Relaxed surfaces of LiNb2O5 (P1)

Miller indices refer to the conventional cell with roughly a = 5.9 Å, b = 5.1 Å, c = 7.4 Å, alpha = 88.7°, beta = 110.6°, gamma = 117.0°. A slab's termination, or an adsorbate's site, needn't be the most stable one. Unless it was free, the lattice is the bulk crystal's, which may come from another functional.

A (01-1) slab (6 Li, 12 Nb and 30 O atoms), relaxed in r2SCAN with the first 16 atoms held:
48
Lattice="5.9125 0 0 0.9795 7.6489 0 0 0 26.0958" pbc="T T F"
Li 3.199 4.326 11.46
O 1.761 7.508 11.485
O 3.897 0.559 11.569
Nb 6.078 6.631 11.979
O 0.838 4.759 12.076
Nb 2.055 1.29 12.199
O 4.141 5.722 12.405
O 2.833 2.801 13.025
O 0.329 2.166 13.076
Li 4.565 1.506 13.617
O 5.982 6.981 13.771
Nb 1.076 3.634 13.922
O 2.439 0.247 14.046
Nb 3.937 5.984 14.217
O 5.27 4.544 14.636
O 2.286 5.209 14.567
O 3.925 5.607 7.374
O 0.954 6.044 7.474
Li 5.014 2.543 7.757
O 3.145 2.956 8.12
Nb 2.358 4.697 8.076
Nb 5.254 6.671 8.318
O 0.495 3.683 8.392
O 5.021 0.779 8.657
O 2.614 0.094 8.936
Li 0.819 0.26 9.504
Nb 3.331 1.626 9.824
O 2.323 4.986 9.834
O 5.578 5.847 9.997
Nb 6.24 3.863 10.258
O 1.545 2.369 10.487
O 4.567 3.112 10.547
Li 0.854 6.262 15.413
O 4.401 1.977 15.549
O 1.572 2.596 15.642
Nb 2.786 1.14 15.952
O 4.545 6.798 16.118
O 1.805 7.602 16.332
Nb 5.716 3.327 16.373
O 6.488 4.928 17.138
O 4.096 4.26 17.469
O 2.641 1.159 17.782
Nb 4.748 5.983 17.835
O 6.033 2.045 17.963
Li 2.277 4.671 17.972
Nb 0.761 0.299 18.085
O 3.076 6.41 18.66
O 6.115 6.982 18.793

A (001) slab (4 Li, 8 Nb and 20 O atoms), relaxed in r2SCAN with the first 12 atoms held:
32
Lattice="5.1036 0 0 2.4153 5.266 0 0 0 27.9589" pbc="T T F"
O 4.192 4.024 11.672
O 5.758 1.473 12.298
Li 2.515 0.843 12.891
O 6.667 4.344 13.004
Nb 5.036 2.958 13.148
O 3.394 2.349 13.72
O 4.145 4.8 14.239
Nb 2.534 4.084 14.724
O 5.893 2.814 14.935
O 4.451 0.217 15.729
O 3.379 3.167 16.318
Li 5.084 4.787 16.254
O 5.42 1.578 6.593
O 3.246 0.239 8.131
Nb 4.697 1.415 8.123
O 4.086 3.097 8.882
O 0.885 0.798 9.483
Nb 4.824 4.679 9.764
Li 2.523 2.266 9.925
O 6.634 3.765 10.246
O 3.343 0.823 10.844
Nb 2.466 5.084 11.184
Nb 5.019 1.933 16.684
O 1.7 0.862 17.228
O 5.975 3.251 17.682
Nb 2.677 2.281 18.071
O 4.259 0.974 18.366
O 3.601 3.721 19.15
Nb 0.451 0.185 19.54
O 1.559 1.676 19.864
Li 5.649 3.452 19.949
O 6.819 4.988 20.777

A (-112) slab (8 Li, 16 Nb and 40 O atoms), relaxed in r2SCAN with the first 25 atoms held:
64
Lattice="5.7934 0 0 -0.9759 10.4817 0 0 0 26.6685" pbc="T T F"
O 3.59 6.711 11.416
Nb 2.641 5.082 11.493
Nb 4.676 10.085 11.535
O 1.422 3.287 11.717
O 3.963 3.883 11.889
Nb -0.412 7.498 12.009
Nb 2.66 1.976 12.094
O 1.612 0.455 12.284
O 4.6 1.197 12.576
O 1.179 7.941 12.928
O 4.43 8.898 13.216
O 2.159 5.253 13.452
O -0.56 6.178 13.668
O 2.887 2.508 13.995
Li 4.343 4.55 13.975
Li 0.839 9.845 14.009
O -0.075 3.2 14.447
Nb 4.769 1.571 14.524
Nb 1.01 6.573 14.566
O 2.574 10.257 14.748
O 0.297 0.371 14.92
Nb 1.715 3.987 15.04
Nb 3.812 8.946 15.125
O 2.764 7.425 15.315
O -0.041 8.167 15.607
Li 0.836 1.618 7.399
O 2.141 2.934 7.39
O 4.801 1.795 7.522
O 4.718 9.637 7.891
O 1.517 7.099 8.122
O 1.719 9.982 8.241
Nb 3.533 3.006 8.463
O 5.192 4.26 8.615
Li 3.249 6.541 8.597
Nb 0.337 8.72 8.582
O 4.988 6.984 8.834
Nb 4.291 0.481 8.899
Nb 0.538 5.642 9.06
O 2.446 4.834 9.491
O 0.026 0.975 10.018
O 3.286 1.885 10.169
O 0.242 8.818 10.491
O 3.185 9.567 10.574
O 0.681 5.995 10.943
Li 5.473 2.628 11.221
Li 2.317 8.247 11.478
O 3.311 4.499 16.015
O 0.561 5.355 16.177
O 4.266 1.793 16.542
O 1.58 2.804 16.772
O 3.917 9.284 17.099
Li 3.203 7.158 17.406
Nb 0.126 8.583 17.506
Nb 3.055 3.525 17.745
Nb 4.03 0.536 17.949
O 1.45 7.309 17.87
O 1.232 10.052 17.919
Nb 0.331 5.536 18.04
Li 1.193 1.391 18.226
O 4.883 7.05 18.315
O 4.823 4.215 18.353
O 1.948 4.763 18.732
O 3.009 1.945 18.858
O 5.447 0.55 18.991

A (-111) slab (6 Li, 12 Nb and 30 O atoms), relaxed in r2SCAN with the first 16 atoms held:
48
Lattice="5.7934 0 0 1.1518 7.6006 0 0 0 26.5698" pbc="T T F"
O 2.887 3.181 11.57
O 5.718 3.995 11.708
Nb 1.715 4.953 11.938
Nb 4.769 2.532 12.429
O 6.558 6.719 12.487
O 3.306 5.726 12.605
Li 1.815 0.302 12.837
O 0.297 1.59 13.27
O 3.55 0.976 13.35
O 1.567 4.405 13.986
O 4.287 3.47 14.157
Nb 5.939 7.524 14.218
Nb 3.138 5.125 14.653
Li 0.677 3.033 14.917
O 4.892 6.205 15
O 2.086 7.002 14.971
O 3.727 5.71 7.418
O 0.852 5.253 7.457
Nb 5.332 6.587 8.161
Nb 2.445 4.64 8.339
O 3.08 0.636 8.488
O 5.646 0.188 8.553
Li 5.478 2.23 8.678
O 3.84 3.321 8.783
O 1.388 2.982 9.03
Nb 2.775 1.93 9.829
O 5.338 6.119 9.915
O 2.33 5.549 9.988
Nb 1.215 7.285 10.537
O 4.61 1.388 10.783
O 1.644 0.666 10.881
Li 4.34 5.141 11.093
O 5.005 1.182 15.791
O 2.081 1.873 15.866
Nb 3.689 2.855 16.031
O 5.573 3.886 16.598
Nb 0.909 0.494 16.739
O 2.828 4.629 16.668
Li 5.165 6.367 17.04
O 1.112 6.646 17.708
O 3.55 7.221 17.712
O 3.938 2.464 18.088
O 0.761 1.78 18.258
Nb 2.586 5.455 18.334
Nb 5.549 3.486 18.363
Li 2.622 1.351 18.703
O 4.305 4.92 19.06
O 1.354 4.329 19.245
